Relaxed structures: Fm-3m Ag(110) on Pmn21 AgCu2PS4(010)

8 cells of Ag(110) on 2 of AgCu2PS4(010), with [1-12] along [101]; the film is strained by +2.2% and −3.3% in the plane and +1.2% along its normal. The learned potential PET-MAD placed the film on the substrate, for up to three pairs of terminations. DFT then relaxed up to 6 Å on each side of the interface, with the rest of the substrate held and the rest of the film rigid, and the same atoms of each slab alone.

The interface (Ag76Cu24P12S48), relaxed in r2SCAN+rVV10:
160
Lattice="6.148 7.5813 0 -6.148 7.5813 0 0 0 43.2" pbc="T T F"
S -0.814 2.127 7.179
S -0.813 5.477 7.191
S -0.814 9.708 7.179
S -0.813 13.058 7.191
S 2.015 3.796 7.687
S 2.015 11.377 7.687
Cu -2.886 5.6 7.983
Cu 3.262 5.6 7.983
Cu -2.884 9.573 7.978
Cu 3.264 9.573 7.978
P -0.052 3.799 8.087
P -0.052 11.38 8.087
Ag -0.065 7.596 8.42
Ag 6.083 7.596 8.42
S -3.685 7.587 8.603
S 2.463 7.587 8.603
S -0.529 3.792 10.148
S -0.529 11.373 10.148
Ag -3.074 3.795 10.156
Ag 3.074 3.795 10.156
P -3.097 7.584 10.597
P 3.051 7.584 10.597
S -1.036 7.581 10.792
S 5.112 7.581 10.792
Cu 0.013 1.934 11.32
Cu 0.007 5.644 11.326
Cu 0.013 9.515 11.32
Cu 0.007 13.225 11.326
S -3.873 5.887 11.494
S 2.275 5.887 11.494
S -3.869 9.283 11.494
S 2.279 9.283 11.494
S -0.786 2.115 13.487
S -0.786 5.466 13.487
S -0.786 9.696 13.487
S -0.786 13.048 13.487
Cu -3.043 5.706 13.63
Cu 3.105 5.706 13.63
Cu -3.043 9.456 13.63
Cu 3.105 9.456 13.63
S 2.034 3.791 14.224
S 2.034 11.372 14.224
P -0.024 3.791 14.431
P -0.024 11.372 14.431
Ag -6.136 7.581 14.677
Ag 0.013 7.581 14.677
S -3.637 7.581 14.778
S 2.511 7.581 14.778
S -0.563 3.791 16.433
S -0.563 11.372 16.433
Ag -3.062 3.791 16.534
Ag -3.062 11.372 16.534
P -3.098 7.581 16.78
P 3.05 7.581 16.78
S -1.04 7.581 16.987
S 5.108 7.581 16.987
Cu 0.031 1.916 17.581
Cu 0.031 5.666 17.581
Cu 0.031 9.497 17.581
Cu 0.031 13.247 17.581
S -3.86 5.906 17.724
S 2.288 5.906 17.724
S -3.86 9.257 17.724
S 2.288 9.257 17.724
S -0.739 2.129 19.729
S -0.743 5.496 19.741
S -0.749 9.698 19.739
S -0.772 13.086 19.735
Cu -2.999 5.652 19.833
Cu -3.008 9.543 19.829
Cu 3.149 9.558 19.826
Cu 3.107 5.714 19.863
S 2.096 3.819 20.563
S 2.067 11.397 20.577
P 0.021 3.811 20.7
P -0.008 11.4 20.659
S -3.599 7.597 20.86
S 2.563 7.66 20.936
Ag -6.128 7.599 21.002
Ag 0.036 7.578 21.035
S -0.521 3.725 22.708
S -0.629 11.396 22.685
P -3.155 7.623 22.87
Ag -2.96 3.923 22.985
P 2.937 7.716 22.979
Ag 3.046 4.009 23.068
S -1.139 7.399 23.297
S 5.019 7.842 23.31
Cu -0.053 9.311 23.345
Cu -0.157 13.454 23.478
S -3.959 9.316 23.743
S -4.08 6.003 23.795
S 2.041 6.113 23.855
S 2.135 9.393 23.911
Cu -0.013 2.139 24.51
Cu -0.621 4.783 24.736
Ag -2.174 2.937 25.902
Ag 4.841 7.617 25.942
Ag -0.653 12.377 25.933
Ag 1.628 3.874 25.954
Ag -2.868 5.764 26.009
Ag 0.828 6.759 26.009
Ag 0.097 9.6 26.012
Ag -3.708 8.614 26.117
Ag 0.086 2.001 27.351
Ag -0.647 4.827 27.389
Ag 3.209 5.781 27.352
Ag -5.24 6.685 27.414
Ag -1.401 7.698 27.435
Ag 2.458 8.631 27.376
Ag -2.186 10.557 27.39
Ag 1.677 11.465 27.372
Ag -2.194 2.953 28.848
Ag 1.661 3.899 28.837
Ag 0.906 6.742 28.842
Ag 4.732 7.682 28.813
Ag -0.643 12.423 28.844
Ag -2.948 5.791 28.857
Ag -3.73 8.637 28.871
Ag 0.138 9.586 28.852
Ag 0.11 2.01 30.276
Ag -0.636 4.846 30.282
Ag 3.2 5.798 30.296
Ag -5.266 6.747 30.309
Ag -1.41 7.689 30.322
Ag 2.432 8.639 30.306
Ag -2.181 10.539 30.302
Ag 1.654 11.489 30.304
Ag -2.183 2.956 31.744
Ag 1.659 3.903 31.744
Ag -2.952 5.799 31.744
Ag 0.891 6.746 31.744
Ag 4.733 7.694 31.744
Ag -3.72 8.642 31.744
Ag 0.122 9.589 31.744
Ag -0.646 12.432 31.744
Ag 0.12 2.008 33.19
Ag -0.648 4.851 33.19
Ag 3.194 5.798 33.19
Ag -5.259 6.746 33.19
Ag -1.417 7.694 33.19
Ag 2.426 8.641 33.19
Ag -2.185 10.537 33.19
Ag 1.657 11.484 33.19
Ag -2.186 2.954 34.691
Ag 1.657 3.902 34.691
Ag -2.954 5.797 34.691
Ag 0.888 6.745 34.691
Ag 4.731 7.692 34.691
Ag -3.723 8.64 34.691
Ag 0.12 9.588 34.691
Ag -0.649 12.431 34.691
Ag 0.117 2.007 36.048
Ag -0.652 4.85 36.048
Ag 3.191 5.798 36.048
Ag -5.263 6.745 36.048
Ag -1.42 7.693 36.048
Ag 2.422 8.641 36.048
Ag -2.189 10.536 36.048
Ag 1.654 11.484 36.048

The strained slab of Fm-3m Ag(110) alone (Ag64), relaxed in r2SCAN+rVV10:
64
Lattice="6.148 7.5813 0 -6.148 7.5813 0 0 0 24" pbc="T T F"
Ag -2.176 2.99 6.96
Ag 1.644 3.933 6.961
Ag -2.953 5.832 6.96
Ag 0.875 6.779 6.961
Ag 4.745 7.724 6.962
Ag -3.735 8.673 6.96
Ag 0.117 9.618 6.964
Ag -0.644 12.461 6.963
Ag 0.12 2.039 8.331
Ag -0.65 4.885 8.329
Ag 3.193 5.83 8.309
Ag -5.253 6.772 8.327
Ag -1.425 7.729 8.323
Ag 2.432 8.668 8.31
Ag -2.191 10.568 8.316
Ag 1.663 11.511 8.317
Ag -2.186 2.984 9.829
Ag 1.662 3.936 9.828
Ag -2.952 5.828 9.83
Ag 0.893 6.779 9.825
Ag 4.732 7.72 9.827
Ag -3.722 8.673 9.829
Ag 0.124 9.619 9.824
Ag -0.648 12.459 9.825
Ag 0.123 2.037 11.272
Ag -0.644 4.88 11.271
Ag 3.198 5.827 11.27
Ag -5.257 6.774 11.27
Ag -1.412 7.723 11.269
Ag 2.429 8.669 11.27
Ag -2.181 10.564 11.269
Ag 1.659 11.512 11.269
Ag -2.181 2.982 12.736
Ag 1.662 3.93 12.736
Ag -2.949 5.825 12.736
Ag 0.893 6.773 12.736
Ag 4.736 7.721 12.736
Ag -3.718 8.668 12.736
Ag 0.125 9.616 12.736
Ag -0.644 12.459 12.736
Ag 0.123 2.034 14.183
Ag -0.646 4.877 14.183
Ag 3.197 5.825 14.183
Ag -5.257 6.773 14.183
Ag -1.414 7.72 14.183
Ag 2.428 8.668 14.183
Ag -2.183 10.563 14.183
Ag 1.66 11.511 14.183
Ag -2.183 2.981 15.683
Ag 1.659 3.928 15.683
Ag -2.951 5.824 15.683
Ag 0.891 6.771 15.683
Ag 4.734 7.719 15.683
Ag -3.72 8.667 15.683
Ag 0.122 9.614 15.683
Ag -0.646 12.457 15.683
Ag 0.119 2.034 17.04
Ag -0.649 4.877 17.04
Ag 3.193 5.824 17.04
Ag -5.26 6.772 17.04
Ag -1.418 7.72 17.04
Ag 2.425 8.667 17.04
Ag -2.186 10.563 17.04
Ag 1.656 11.51 17.04
